Relaxed point defects in SrSnN2 (Pna21)

Each is one defect in a periodic cell, named by the atoms that it adds and removes. Nearby atoms may have rearranged, and its site needn't be the most stable one. Unless it was free, the lattice is the bulk crystal's, which may come from another functional.

Sr in place of one N atom (N31Sn16Sr17, charge +5), loosely relaxed in r2SCAN:
64
Lattice="0 0 11.3862 -5.9027 -8.4157 5.6931 5.9027 -8.4157 5.6931" pbc="T T T"
Sr -0.129 -0.978 2.956
N 0.11 -4.988 4.937
Sr -2.312 -5.254 5.395
N -0.6 -1.322 5.468
Sr 0.361 -7.382 5.612
Sr 3.211 -5.225 5.684
Sn 0.358 -3.134 5.801
N -3.152 -9.153 7.853
N 3.374 -9.072 7.9
N 0.058 -3.437 7.85
N -2.453 -5.46 8.123
N 0.148 -11.771 8.225
N 0.524 -7.12 8.21
Sr -0.667 -9.26 8.332
N 3.302 -5.473 8.339
Sr -0.238 -0.954 8.34
Sr 2.948 -11.496 8.398
Sr -3.389 -11.59 8.578
Sn -0.36 -5.313 8.592
Sn 2.511 -7.421 8.686
Sn -3.348 -7.272 8.667
Sn 0.338 -11.367 10.431
N -0.357 -4.948 10.646
N -3.188 -7.615 10.699
N 2.838 -7.612 10.731
N -0.769 -1.459 10.775
N -0.108 -13.355 10.858
N 2.32 -11.325 11.007
N -0.61 -9.685 11.004
N -3.529 -11.244 11.118
Sr 0.261 -15.915 11.293
Sr 0.286 -7.349 11.297
Sn 3.256 -9.508 11.512
Sn -2.634 -9.447 11.487
Sr -2.708 -5.321 11.543
Sn 0.244 -3.134 11.469
Sr 3.032 -5.237 11.592
Sr 1.29 -12.861 12.946
N 0.029 -3.378 13.521
N 3.041 -9.301 13.579
N -2.682 -9.17 13.553
N 0.528 -15.238 13.883
N 0.629 -7.112 13.862
N 3.54 -5.565 14.053
N -2.29 -5.549 14.061
Sr -0.225 -9.403 14.164
Sr -3.433 -11.515 14.269
Sn -0.234 -5.281 14.279
Sn -3.207 -7.365 14.4
Sn 2.634 -7.42 14.362
Sr 3.57 -11.409 14.846
Sn -0.802 -14.093 14.858
N 2.776 -7.624 16.42
N -3.132 -7.612 16.451
N -0.258 -13.362 16.671
N -3.629 -11.293 16.8
N -0.68 -9.752 16.919
N 2.311 -11.283 17.065
Sn -2.752 -9.478 17.196
Sr 0.346 -15.817 17.253
Sn 3.269 -9.4 17.268
Sn 0.298 -11.482 17.416
N 0.661 -15.473 19.709
Sn -0.357 -13.768 20.131

Sr in place of one N atom (N31Sn16Sr17, charge +2, atomic moments summing to 0.7 μB), loosely relaxed in r2SCAN:
64
Lattice="0 0 11.3862 -5.9027 -8.4157 5.6931 5.9027 -8.4157 5.6931" pbc="T T T"
Sr -0.252 -1.05 2.826
N 0.408 -5.009 4.873
N -3.328 -7.491 5.197
N -0.564 -1.387 5.365
Sr -1.933 -5.138 5.469
Sr 0.545 -7.464 5.672
Sr 3.148 -5.227 5.766
Sn 0.508 -3.122 5.76
N 0.131 -3.528 7.77
N 3.227 -9.193 7.853
N -2.836 -9.249 7.983
N 0.573 -7.157 8.226
N -2.36 -5.617 8.168
Sr -0.29 -1.164 8.318
N 3.286 -5.482 8.392
Sr -3.281 -11.626 8.582
Sr 2.577 -11.563 8.552
Sr -0.424 -9.431 8.559
Sn 2.591 -7.411 8.682
Sn -0.325 -5.341 8.651
Sn -3.337 -7.435 8.84
N -0.307 -13.365 10.728
N 2.835 -7.743 10.719
N -0.092 -5.025 10.703
Sr -0.159 -15.956 10.81
N -3.107 -7.547 10.89
N -0.692 -1.503 10.873
N 2.339 -11.483 11.187
N -3.398 -11.193 11.176
N -0.585 -9.663 11.179
Sr 0.392 -7.411 11.365
Sr 3.079 -5.257 11.367
Sn 0.225 -11.488 11.497
Sn 3.283 -9.601 11.488
Sr -2.522 -5.209 11.524
Sn 0.351 -3.154 11.46
Sn -2.596 -9.377 11.65
Sr 1.481 -14.04 12.404
N 3.161 -9.261 13.535
N 0.133 -3.412 13.515
N 0.181 -11.934 13.57
N -2.816 -9.129 13.71
N 0.65 -7.175 13.902
N 3.513 -5.573 13.887
N -2.248 -5.51 14.161
Sr 2.678 -11.564 14.341
Sr -3.33 -11.526 14.297
Sr -0.336 -9.5 14.264
Sn 2.68 -7.411 14.303
Sn -0.146 -5.311 14.254
Sn -0.576 -13.697 14.503
Sn -3.308 -7.284 14.487
N 2.981 -7.684 16.366
N -0.391 -13.341 16.54
N -3.54 -11.208 16.825
N 2.25 -11.334 16.858
N -0.656 -9.663 16.851
Sr 0.235 -15.709 17.164
Sn 3.267 -9.572 17.193
Sn 0.208 -11.517 17.259
Sn -2.693 -9.369 17.285
N 0.124 -11.778 19.329
N 0.556 -15.458 19.703
Sn -0.404 -13.613 20.025

Sr in place of one N atom (N31Sn16Sr17, charge +4, atomic moments summing to 0.6 μB), loosely relaxed in r2SCAN:
64
Lattice="0 0 11.3862 -5.9027 -8.4157 5.6931 5.9027 -8.4157 5.6931" pbc="T T T"
Sr -0.109 -0.973 2.954
N 0.167 -5.01 4.925
Sr -2.229 -5.299 5.355
N -0.629 -1.364 5.452
Sr 0.458 -7.392 5.619
Sr 3.229 -5.222 5.771
Sn 0.364 -3.151 5.803
N -3.186 -9.141 7.856
N 3.414 -9.062 7.907
N 0.057 -3.448 7.854
N -2.39 -5.513 8.101
N 0.12 -11.743 8.239
N 0.612 -7.115 8.208
Sr -0.678 -9.203 8.337
Sr -0.242 -0.95 8.317
Sr 2.948 -11.483 8.408
N 3.32 -5.453 8.512
Sr -3.355 -11.605 8.576
Sn -0.322 -5.339 8.602
Sn -3.397 -7.256 8.682
Sn 2.608 -7.4 8.756
Sn 0.292 -11.381 10.413
N -3.24 -7.618 10.716
N -0.378 -4.956 10.659
N -0.159 -13.381 10.785
N 2.752 -7.689 10.802
N -0.761 -1.475 10.773
N -0.645 -9.68 10.95
N 2.296 -11.357 10.961
N -3.524 -11.251 11.137
Sr 0.182 -15.912 11.323
Sr 0.266 -7.378 11.338
Sn 3.224 -9.562 11.528
Sn -2.651 -9.437 11.497
Sr 3.024 -5.261 11.495
Sn 0.254 -3.145 11.471
Sr -2.75 -5.336 11.573
Sr 1.4 -12.997 12.76
N 0.058 -3.394 13.527
N 3.05 -9.341 13.601
N -2.658 -9.164 13.565
N 0.622 -7.17 13.909
N 0.481 -15.182 13.985
N 3.514 -5.58 13.989
N -2.268 -5.557 14.071
Sr -0.219 -9.503 14.208
Sr -3.431 -11.503 14.268
Sn 2.647 -7.437 14.342
Sn -0.201 -5.306 14.268
Sn -3.238 -7.363 14.378
Sn -0.65 -13.616 14.79
Sr 3.548 -11.455 14.856
N -3.228 -7.597 16.439
N 2.87 -7.61 16.407
N -0.329 -13.324 16.819
N -3.625 -11.277 16.796
N -0.688 -9.703 16.946
Sr 0.208 -15.782 17.1
N 2.299 -11.266 17.092
Sn -2.772 -9.449 17.201
Sn 3.287 -9.404 17.277
Sn 0.276 -11.452 17.455
N 0.658 -15.458 19.581
Sn -0.383 -13.775 20.057

Sr in place of one Sn atom (N32Sn15Sr17, charge -2), loosely relaxed in r2SCAN:
64
Lattice="0 0 11.3862 -5.9027 -8.4157 5.6931 5.9027 -8.4157 5.6931" pbc="T T T"
Sr -0.237 -1.05 2.893
N 0.001 -5.002 5.009
N -0.426 -1.33 5.459
Sr 0.31 -7.398 5.668
Sr 3.173 -5.371 5.715
Sr -2.481 -5.212 5.688
Sn 0.448 -3.153 5.813
N -2.965 -9.165 7.873
N 3.214 -9.213 7.863
N 0.253 -3.474 7.868
N 0.659 -7.086 8.219
N -2.327 -5.539 8.287
N 3.512 -5.536 8.288
Sr 2.571 -11.582 8.505
Sr -0.434 -9.368 8.491
Sr -0.256 -1.073 8.475
Sr -3.159 -11.605 8.584
Sn 2.688 -7.389 8.66
Sn -3.378 -7.297 8.694
Sn -0.28 -5.286 8.672
N -0.432 -13.756 10.701
N 2.992 -7.674 10.7
N -3.389 -7.542 10.738
N -0.095 -5.007 10.733
N -0.72 -9.334 10.928
N 2.624 -11.364 11.012
N -0.608 -1.39 11.028
N -3.418 -11.269 11.139
Sr 3.191 -5.227 11.321
Sr 0.373 -15.857 11.426
Sr 0.193 -11.543 11.374
Sr 0.522 -7.363 11.4
Sr -2.579 -5.281 11.383
Sn 3.406 -9.569 11.466
Sn -2.656 -9.319 11.48
Sn 0.37 -3.146 11.498
N 3.175 -9.233 13.534
N -2.85 -9.148 13.568
N 0.268 -3.43 13.562
N 0.086 -11.731 13.833
N 3.462 -5.614 13.827
N 0.514 -15.43 13.964
N 0.576 -7.106 13.959
N -2.319 -5.507 13.954
Sr -3.173 -11.556 14.143
Sr 2.543 -11.577 14.234
Sr -0.42 -9.409 14.28
Sn 2.609 -7.421 14.329
Sn -3.298 -7.303 14.345
Sn -0.28 -5.261 14.342
Sn -0.372 -13.604 14.427
N 2.685 -7.751 16.385
N -3.043 -7.589 16.404
N -0.29 -13.382 16.523
N -3.536 -11.242 16.716
N 2.326 -11.351 16.881
N -0.61 -9.731 16.902
Sr 0.139 -15.737 17.082
Sn 3.288 -9.533 17.195
Sn -2.647 -9.446 17.208
Sn 0.275 -11.574 17.281
N 0.032 -11.843 19.376
N 0.607 -15.514 19.561
Sn -0.428 -13.786 20.075

Sr in place of one Sn atom (N32Sn15Sr17, charge -1, atomic moments summing to 0.7 μB), loosely relaxed in r2SCAN:
64
Lattice="0 0 11.3862 -5.9027 -8.4157 5.6931 5.9027 -8.4157 5.6931" pbc="T T T"
Sr -0.251 -1.057 2.884
N -0.002 -5.003 5.012
N -0.43 -1.337 5.454
Sr 0.336 -7.388 5.661
Sr 3.16 -5.369 5.739
Sr -2.495 -5.201 5.684
Sn 0.438 -3.16 5.818
N -2.95 -9.167 7.878
N 3.205 -9.218 7.865
N 0.262 -3.474 7.867
N 0.655 -7.089 8.223
N 3.516 -5.55 8.292
N -2.326 -5.529 8.288
Sr -0.427 -9.357 8.429
Sr 2.589 -11.581 8.517
Sr -0.268 -1.079 8.484
Sr -3.191 -11.613 8.559
Sn 2.684 -7.398 8.666
Sn -3.356 -7.293 8.67
Sn -0.278 -5.284 8.669
N -0.396 -13.739 10.684
N 2.989 -7.674 10.708
N -3.299 -7.56 10.728
N -0.08 -5.009 10.73
N -0.765 -9.317 10.947
N 2.549 -11.346 11.032
N -0.594 -1.385 11.044
N -3.416 -11.289 11.133
Sr 0.093 -11.528 11.291
Sr 3.217 -5.228 11.325
Sr 0.375 -15.87 11.447
Sr 0.548 -7.33 11.421
Sr -2.566 -5.251 11.371
Sn 3.397 -9.571 11.474
Sn -2.733 -9.357 11.53
Sn 0.372 -3.148 11.5
N 3.169 -9.237 13.54
N -2.854 -9.157 13.595
N 0.25 -3.437 13.562
N 0.026 -11.732 13.758
N 3.48 -5.611 13.844
N 0.528 -15.435 13.992
N 0.588 -7.113 13.966
N -2.317 -5.514 13.953
Sr -3.176 -11.573 14.183
Sr 2.495 -11.58 14.193
Sr -0.419 -9.418 14.316
Sn 2.624 -7.423 14.335
Sn -0.279 -5.268 14.345
Sn -0.373 -13.601 14.417
Sn -3.297 -7.299 14.357
N 2.734 -7.732 16.391
N -3.053 -7.59 16.414
N -0.26 -13.381 16.514
N -3.526 -11.25 16.742
N 2.322 -11.336 16.861
N -0.601 -9.722 16.923
Sr 0.177 -15.745 17.057
Sn 3.298 -9.533 17.195
Sn -2.646 -9.449 17.212
Sn 0.284 -11.569 17.279
N 0.045 -11.834 19.383
N 0.609 -15.517 19.558
Sn -0.409 -13.78 20.029

Sn in place of one N atom (N31Sn17Sr16, charge +1), loosely relaxed in r2SCAN:
64
Lattice="0 0 11.3862 -5.9027 -8.4157 5.6931 5.9027 -8.4157 5.6931" pbc="T T T"
Sr -0.197 -1.167 2.905
N -0.246 -5.044 5.036
N -0.622 -1.466 5.397
Sr 0.408 -7.357 5.666
Sr 3.256 -5.288 5.727
Sr -2.719 -5.228 5.811
Sn 0.31 -3.247 5.836
N -2.957 -9.219 7.82
N 0.166 -3.523 7.907
N 3.269 -9.237 7.98
N 0.73 -7.146 8.221
Sr -0.453 -9.359 8.285
N -2.308 -5.619 8.304
N 3.573 -5.573 8.291
Sr 0.083 -0.964 8.433
Sr 2.543 -11.6 8.523
Sr -3.186 -11.601 8.577
Sn -3.377 -7.378 8.645
Sn 2.73 -7.415 8.729
Sn -0.26 -5.423 8.653
N -0.24 -13.37 10.642
N -0.877 -9.549 10.716
N -3.432 -7.653 10.696
N -0.269 -5.01 10.706
N 2.854 -7.675 10.8
N -0.651 -1.464 10.932
Sn -0.056 -11.371 11.112
N -3.566 -11.339 11.138
N 2.102 -11.268 11.291
Sr 0.2 -15.813 11.366
Sr 0.366 -7.403 11.369
Sr -2.782 -5.36 11.372
Sr 3.246 -5.215 11.354
Sn -2.821 -9.426 11.455
Sn 0.358 -3.204 11.515
Sn 3.31 -9.525 11.624
Sn 1.089 -11.487 13.51
N -3.022 -9.164 13.525
N 3.498 -9.153 13.634
N 0.294 -3.502 13.56
N 0.504 -15.624 13.92
N 3.484 -5.576 13.902
N -2.318 -5.525 13.892
N 0.637 -7.126 13.975
Sr -3.268 -11.64 14.153
Sn -0.268 -13.768 14.312
Sn -3.346 -7.247 14.323
Sr -0.672 -9.142 14.39
Sn 2.688 -7.425 14.373
Sn -0.3 -5.295 14.351
Sr 3.754 -11.427 14.864
N -0.203 -13.349 16.397
N -3.218 -7.618 16.369
N 2.856 -7.648 16.461
N -3.566 -11.285 16.668
N -0.648 -9.698 16.847
Sr 0.053 -15.783 17.018
N 2.391 -11.31 17.086
Sn 0.323 -11.521 17.196
Sn -2.724 -9.466 17.167
Sn 3.31 -9.461 17.322
N 0.036 -11.785 19.277
N 0.587 -15.386 19.513
Sn -0.413 -13.669 19.97

Sn in place of one N atom (N31Sn17Sr16, charge +3), loosely relaxed in r2SCAN:
64
Lattice="0 0 11.3862 -5.9027 -8.4157 5.6931 5.9027 -8.4157 5.6931" pbc="T T T"
Sr -0.346 -0.995 2.868
N -0.025 -4.949 5.006
N -0.639 -1.25 5.393
Sr 0.114 -7.423 5.519
Sr 2.657 -5.392 5.561
Sr -2.533 -5.209 5.666
Sn 0.259 -3.047 5.811
N -0.127 -3.315 7.849
N -2.694 -9.227 7.915
N 3.103 -9.089 7.864
N 0.789 -6.818 7.929
N -2.345 -5.602 8.246
N 0.286 -11.854 8.26
Sr -0.212 -9.189 8.308
Sr 2.999 -11.555 8.357
Sr -3.339 -11.548 8.551
Sn 2.699 -7.23 8.618
Sn -0.331 -5.229 8.615
Sr -0.544 -0.944 8.579
Sn -3.174 -7.427 8.755
Sn 0.499 -11.397 10.442
N 2.694 -7.566 10.664
N -0.122 -4.944 10.67
N -2.892 -7.649 10.804
N -0.318 -13.29 10.904
N 2.47 -11.292 10.894
N -0.519 -9.695 10.858
N -0.591 -1.261 11.116
N -3.58 -11.266 11.158
Sn 3.231 -9.415 11.402
Sr 0.261 -7.339 11.39
Sr -2.555 -5.289 11.425
Sr 3.302 -5.24 11.385
Sr 0.44 -15.761 11.491
Sn -2.504 -9.53 11.521
Sn 0.292 -3.106 11.518
Sn -0.97 -12.36 12.763
N 2.897 -9.255 13.454
N -2.665 -9.218 13.599
N 0.021 -3.4 13.56
N 0.496 -7.115 13.945
N -2.364 -5.571 14.017
N 3.475 -5.558 14.003
N -2.075 -13.818 14.064
N 0.683 -15.626 14.242
Sr -0.213 -9.52 14.235
Sr 2.868 -11.621 14.283
Sr -3.58 -11.475 14.33
Sn 2.521 -7.405 14.269
Sn -0.331 -5.267 14.343
Sn -3.201 -7.401 14.436
Sn 0.062 -13.765 14.792
N 2.609 -7.747 16.3
N -2.947 -7.649 16.486
N -0.042 -13.529 16.883
N -3.567 -11.299 16.881
N 2.419 -11.322 16.91
N -0.552 -9.886 16.889
Sr 0.564 -15.94 17.233
Sn 3.274 -9.431 17.207
Sn -2.597 -9.531 17.255
Sn 0.435 -11.599 17.433
N 0.615 -15.551 19.902
Sn -0.415 -13.806 20.094

Sn in place of one N atom (N31Sn17Sr16, charge +5), loosely relaxed in r2SCAN:
64
Lattice="0 0 11.3862 -5.9027 -8.4157 5.6931 5.9027 -8.4157 5.6931" pbc="T T T"
Sr -0.178 -0.929 2.857
N 0.165 -5 4.973
N -0.322 -1.299 5.434
Sr 2.724 -5.603 5.505
Sr -2.462 -5.179 5.637
Sr 0.053 -7.431 5.716
Sn 0.415 -3.169 5.89
N 3.322 -9.076 7.797
N -0.039 -3.436 7.888
N -3.095 -9.195 7.96
N 3.505 -5.455 8.106
N 0.247 -11.795 8.236
N 0.611 -7.125 8.23
N -2.331 -5.567 8.218
Sr 3.119 -11.523 8.251
Sr -0.613 -9.311 8.363
Sr -0.274 -0.955 8.479
Sr -3.475 -11.602 8.615
Sn 2.651 -7.345 8.605
Sn -3.321 -7.282 8.692
Sn -0.317 -5.336 8.681
Sn 0.728 -11.372 10.343
N -3.054 -7.617 10.745
N 2.954 -7.602 10.65
N -0.067 -5.027 10.724
N 2.667 -11.245 10.794
N -0.267 -13.167 10.874
N -0.62 -1.313 10.963
N -0.562 -10.022 11.335
Sr 0.414 -7.487 11.26
N -3.253 -11.402 11.419
Sn 3.495 -9.438 11.394
Sr 0.351 -15.716 11.463
Sr -2.49 -5.325 11.489
Sr 3.107 -5.26 11.536
Sn 0.236 -3.124 11.521
Sn -2.661 -9.381 11.618
Sn -1.224 -11.94 12.338
N 3.174 -9.256 13.427
N -0.042 -3.405 13.567
N -2.782 -9.199 13.668
N 0.563 -7.123 13.744
N 0.566 -15.331 14.059
N -2.315 -5.574 14.089
N 3.435 -5.569 14.119
Sn 2.548 -7.486 14.233
Sn -0.27 -5.326 14.312
Sr 3.039 -11.562 14.383
Sr -0.284 -9.415 14.357
Sr -3.56 -11.585 14.468
Sn -3.257 -7.34 14.481
Sn -0.476 -13.694 14.585
N 2.366 -7.909 16.236
N -3.045 -7.615 16.532
N -0.299 -13.3 16.6
N 2.383 -11.359 16.923
N -3.621 -11.32 16.971
N -0.684 -9.806 17.066
Sr 0.365 -15.702 17.175
Sn 3.276 -9.458 17.16
Sn -2.758 -9.506 17.296
Sn 0.382 -11.524 17.399
N 0.601 -15.425 19.799
Sn -0.459 -13.729 20.138

Sn in place of one N atom (N31Sn17Sr16, charge -1), loosely relaxed in r2SCAN:
64
Lattice="0 0 11.3862 -5.9027 -8.4157 5.6931 5.9027 -8.4157 5.6931" pbc="T T T"
Sr -0.898 -1.574 3.209
N -0.186 -4.946 5.077
Sr 0.315 -7.38 5.726
Sr 3.26 -5.218 5.747
N -0.65 -1.344 5.698
Sr -2.662 -5.308 5.844
Sn 0.434 -3.141 5.875
N 2.799 -9.316 7.859
N -2.184 -9.053 7.855
N 0.47 -3.376 7.911
N 0.622 -7.034 8.236
Sr -0.42 -1.11 8.322
Sr -3.109 -11.399 8.415
N 3.323 -5.453 8.369
N -2.138 -5.373 8.409
Sr 2.323 -11.795 8.479
Sr 0.041 -9.443 8.663
Sn 2.628 -7.374 8.656
Sn -0.089 -5.168 8.702
Sn -2.85 -7.321 8.753
N -0.228 -13.423 10.617
N 2.681 -7.746 10.716
Sr 0.185 -15.929 10.777
N -2.693 -7.519 10.835
N 0.186 -4.951 10.764
N -0.769 -1.515 10.844
N -3.509 -11.215 10.956
N 2.332 -11.368 11.077
N -0.508 -9.779 11.145
Sr -2.336 -5.104 11.305
Sr 0.232 -7.363 11.411
Sr 3.052 -5.293 11.364
Sn 0.286 -11.641 11.506
Sn -2.529 -9.472 11.488
Sn 0.417 -3.044 11.54
Sn 3.161 -9.529 11.603
N -2.783 -9.154 13.518
N -0.042 -11.802 13.557
N 2.892 -9.265 13.642
N 0.274 -3.435 13.577
Sn 0.517 -15.939 13.696
N 3.433 -5.564 13.922
N -2.309 -5.49 13.859
N 0.555 -7.042 13.983
Sr -0.292 -9.394 14.126
Sr 2.422 -11.642 14.31
Sn -3.23 -7.299 14.25
Sn -0.521 -13.625 14.407
Sr -3.102 -11.441 14.415
Sn 2.555 -7.365 14.402
Sn -0.305 -5.223 14.395
N -3.097 -7.577 16.3
N -0.382 -13.369 16.476
N 2.816 -7.641 16.455
N -0.563 -9.725 16.578
N 2.247 -11.362 16.847
Sr 0.501 -15.75 16.997
N -3.462 -11.133 16.959
Sn 0.191 -11.539 17.177
Sn 3.207 -9.545 17.201
Sn -2.502 -9.315 17.223
N -0.068 -11.81 19.227
N 0.6 -15.462 19.561
Sn -0.459 -13.686 19.936

Sn in place of one N atom (N31Sn17Sr16, charge +2, atomic moments summing to 0.6 μB), relaxed in r2SCAN:
64
Lattice="0 0 11.3862 -5.9027 -8.4157 5.6931 5.9027 -8.4157 5.6931" pbc="T T T"
Sr -0.173 -1.143 2.903
N -0.133 -5.05 5.04
N -0.622 -1.434 5.408
Sr 0.391 -7.399 5.649
Sr -2.607 -5.265 5.693
Sr 3.17 -5.293 5.736
Sn 0.327 -3.219 5.825
N -2.99 -9.195 7.831
N 0.16 -3.496 7.892
N 3.291 -9.204 7.993
N 0.675 -7.154 8.237
N -2.348 -5.561 8.238
N 3.484 -5.547 8.326
Sr -0.511 -9.346 8.352
Sr 0.023 -0.921 8.384
Sr -3.204 -11.624 8.541
Sr 2.568 -11.572 8.502
Sn -3.385 -7.328 8.625
Sn -0.282 -5.398 8.619
Sn 2.681 -7.414 8.741
Sr -2.066 -3 9.289
N -0.309 -13.429 10.637
N -3.352 -7.637 10.676
N -0.333 -4.962 10.674
N 2.807 -7.675 10.807
N -0.794 -9.597 10.882
N -0.645 -1.442 10.949
Sn -0.027 -11.46 11.023
N -3.555 -11.312 11.113
N 2.103 -11.306 11.267
Sr 3.253 -5.221 11.334
Sr 0.212 -15.815 11.387
Sr 0.334 -7.35 11.377
Sr -2.803 -5.343 11.442
Sn -2.801 -9.423 11.461
Sn 0.354 -3.195 11.532
Sn 3.3 -9.511 11.605
Sn 1.354 -11.648 13.424
N -2.946 -9.166 13.534
N 3.396 -9.209 13.636
N 0.265 -3.497 13.571
N 0.482 -15.548 13.948
N 3.478 -5.611 13.863
N 0.598 -7.164 13.987
N -2.32 -5.509 13.973
Sr -3.321 -11.607 14.198
Sn -0.375 -13.721 14.304
Sr -0.548 -9.309 14.307
Sn -3.308 -7.274 14.336
Sn 2.656 -7.438 14.366
Sn -0.286 -5.305 14.359
N -0.185 -13.308 16.367
N 2.839 -7.654 16.449
N -3.231 -7.628 16.381
N -3.564 -11.295 16.72
N -0.659 -9.711 16.828
Sr 0.11 -15.759 16.961
N 2.376 -11.287 17.129
Sn 0.313 -11.504 17.237
Sn -2.724 -9.465 17.173
Sn 3.313 -9.437 17.341
N 0.008 -11.784 19.332
N 0.637 -15.376 19.451
Sn -0.426 -13.709 19.952

Sn in place of one N atom (N31Sn17Sr16, charge +4, atomic moments summing to 0.6 μB), loosely relaxed in r2SCAN:
64
Lattice="0 0 11.3862 -5.9027 -8.4157 5.6931 5.9027 -8.4157 5.6931" pbc="T T T"
Sr -0.223 -0.965 2.848
N 0.03 -4.965 5.001
N -0.471 -1.29 5.392
Sr 0.027 -7.466 5.51
Sr 2.524 -5.589 5.629
Sr -2.51 -5.188 5.682
Sn 0.355 -3.106 5.864
N 3.242 -9.085 7.852
N 0.794 -6.891 7.939
N -0.09 -3.359 7.874
N -2.852 -9.223 7.957
N 3.751 -5.365 8.192
N 0.259 -11.819 8.258
Sr 3.041 -11.548 8.326
Sr -0.345 -9.197 8.313
N -2.316 -5.595 8.273
Sr -0.445 -0.946 8.545
Sr -3.343 -11.588 8.634
Sn 2.731 -7.262 8.597
Sn -0.295 -5.278 8.638
Sn -3.246 -7.369 8.735
Sn 0.569 -11.351 10.429
N 2.876 -7.567 10.644
N -0.057 -4.993 10.692
N -3.066 -7.655 10.789
N -0.326 -13.219 10.884
N 2.535 -11.271 10.86
N -0.53 -9.698 10.918
N -0.583 -1.296 11.057
Sr 0.395 -15.731 11.449
N -3.35 -11.405 11.369
Sn 3.372 -9.438 11.375
Sr 0.417 -7.379 11.373
Sr -2.509 -5.328 11.436
Sr 3.241 -5.222 11.457
Sn 0.286 -3.126 11.539
Sn -2.533 -9.454 11.557
Sn -1.259 -12.219 12.52
N 3.017 -9.26 13.414
N -2.694 -9.204 13.625
N 0.031 -3.404 13.583
N 0.515 -7.14 13.906
N -2.338 -5.574 14.035
N 3.455 -5.577 14.034
N 0.636 -15.463 14.084
Sr -0.23 -9.539 14.25
Sr 2.929 -11.6 14.339
Sn 2.539 -7.451 14.259
Sn -0.304 -5.29 14.332
Sr -3.593 -11.472 14.432
Sn -3.216 -7.376 14.459
Sn -0.112 -13.679 14.689
N 2.501 -7.869 16.266
N -2.961 -7.634 16.513
N -0.144 -13.43 16.759
N 2.421 -11.358 16.94
N -3.58 -11.304 16.934
N -0.605 -9.872 16.945
Sr 0.438 -15.824 17.248
Sn 3.296 -9.467 17.202
Sn -2.656 -9.525 17.294
Sn 0.424 -11.571 17.438
N 0.606 -15.492 19.899
Sn -0.446 -13.762 20.136

Sn in place of one Sr atom (N32Sn17Sr15, charge +2), relaxed in r2SCAN:
64
Lattice="0 0 11.3862 -5.9027 -8.4157 5.6931 5.9027 -8.4157 5.6931" pbc="T T T"
Sr -0.391 -0.96 2.799
N -0.187 -4.975 5.002
N -0.628 -1.34 5.353
Sr -2.659 -5.26 5.612
Sr 3.392 -5.291 5.663
Sr 0.312 -7.323 5.764
Sn 0.291 -3.138 5.815
N -2.74 -9.251 7.863
N 3.021 -9.129 7.89
N 0.056 -3.362 7.882
N -2.372 -5.573 8.182
N 0.561 -7.033 8.349
N 3.582 -5.52 8.272
Sr 2.732 -11.554 8.506
Sr -0.245 -9.517 8.502
Sr -3.37 -11.592 8.592
Sn -3.201 -7.399 8.602
Sr -0.395 -0.977 8.595
Sn 2.596 -7.292 8.712
Sn -0.38 -5.211 8.67
N 0.078 -13.75 10.739
N -3.138 -7.686 10.662
N -0.306 -4.858 10.731
N 2.804 -7.582 10.765
N -0.58 -9.856 11.037
N 2.388 -11.302 11.068
N -3.551 -11.333 11.169
Sr 0.279 -7.328 11.297
N -0.49 -0.938 11.274
Sr -2.744 -5.256 11.394
Sr 3.408 -5.21 11.379
Sn 0.54 -15.786 11.478
Sn 0.4 -11.629 11.496
Sn -2.601 -9.519 11.492
Sn 3.267 -9.453 11.512
Sn 0.322 -3.074 11.533
N 0.209 -11.867 13.522
N 0.679 -15.462 13.593
N -2.693 -9.197 13.564
N 3.063 -9.177 13.576
N 0.034 -3.347 13.568
N 0.579 -7.02 13.841
N -2.406 -5.575 14.014
N 3.586 -5.505 13.989
Sr -3.334 -11.577 14.157
Sr 2.685 -11.593 14.207
Sr -0.23 -9.448 14.187
Sn -0.292 -13.679 14.296
Sn -3.314 -7.396 14.301
Sn 2.58 -7.305 14.314
Sn -0.368 -5.254 14.332
N 0.051 -13.433 16.345
N -3.419 -7.74 16.427
N 2.663 -7.57 16.38
N -3.578 -11.309 16.761
N 2.463 -11.192 16.791
N -0.587 -9.746 16.771
Sr 0.32 -15.856 17.038
Sn 0.421 -11.545 17.177
Sn -2.618 -9.547 17.208
Sn 3.261 -9.316 17.229
N 0.262 -11.926 19.246
N 0.609 -15.557 19.486
Sn -0.269 -13.777 20

Sn in place of one Sr atom (N32Sn17Sr15, charge +1, atomic moments summing to 0.7 μB), relaxed in r2SCAN:
64
Lattice="0 0 11.3862 -5.9027 -8.4157 5.6931 5.9027 -8.4157 5.6931" pbc="T T T"
Sr -0.368 -0.99 2.764
N -0.204 -4.989 5.033
N -0.585 -1.346 5.336
Sr -2.704 -5.26 5.613
Sr 3.45 -5.321 5.647
Sr 0.312 -7.335 5.764
Sn 0.307 -3.151 5.823
N -2.76 -9.248 7.865
N 3.037 -9.147 7.887
N 0.073 -3.366 7.894
N -2.366 -5.572 8.172
N 0.579 -7.043 8.34
N 3.586 -5.52 8.254
Sr 2.697 -11.556 8.519
Sr -0.279 -9.495 8.508
Sr -3.356 -11.599 8.59
Sn -3.218 -7.39 8.602
Sr -0.343 -0.959 8.623
Sn 2.618 -7.301 8.695
Sn -0.375 -5.226 8.669
N 0.115 -13.563 10.701
N -3.143 -7.68 10.663
N -0.308 -4.921 10.732
N 2.848 -7.577 10.751
N 2.409 -11.261 11.084
N -0.584 -9.785 11.057
N -3.529 -11.349 11.175
Sr 0.33 -7.332 11.309
N -0.515 -1.138 11.261
Sr -2.743 -5.265 11.406
Sr 3.418 -5.21 11.394
Sn 0.437 -15.771 11.463
Sn 0.402 -11.567 11.483
Sn -2.611 -9.509 11.498
Sn 3.316 -9.442 11.512
Sn 0.306 -3.132 11.533
N 0.216 -11.841 13.524
N 0.676 -15.462 13.633
N -2.738 -9.195 13.572
N 3.122 -9.163 13.576
N 0.07 -3.396 13.584
N 0.587 -7.036 13.859
N -2.403 -5.575 14.03
N 3.584 -5.509 14.008
Sr -3.326 -11.589 14.167
Sr 2.694 -11.578 14.197
Sr -0.27 -9.441 14.189
Sn -0.286 -13.667 14.283
Sn -3.34 -7.385 14.319
Sn 2.592 -7.316 14.334
Sn -0.364 -5.271 14.36
N 0.016 -13.417 16.337
N -3.457 -7.733 16.438
N 2.654 -7.607 16.393
N -3.577 -11.333 16.775
N 2.43 -11.215 16.778
N -0.623 -9.733 16.757
Sr 0.314 -15.842 17.002
Sn 0.395 -11.53 17.156
Sn -2.657 -9.539 17.202
Sn 3.278 -9.365 17.219
N 0.228 -11.885 19.219
N 0.608 -15.507 19.439
Sn -0.265 -13.734 20.004
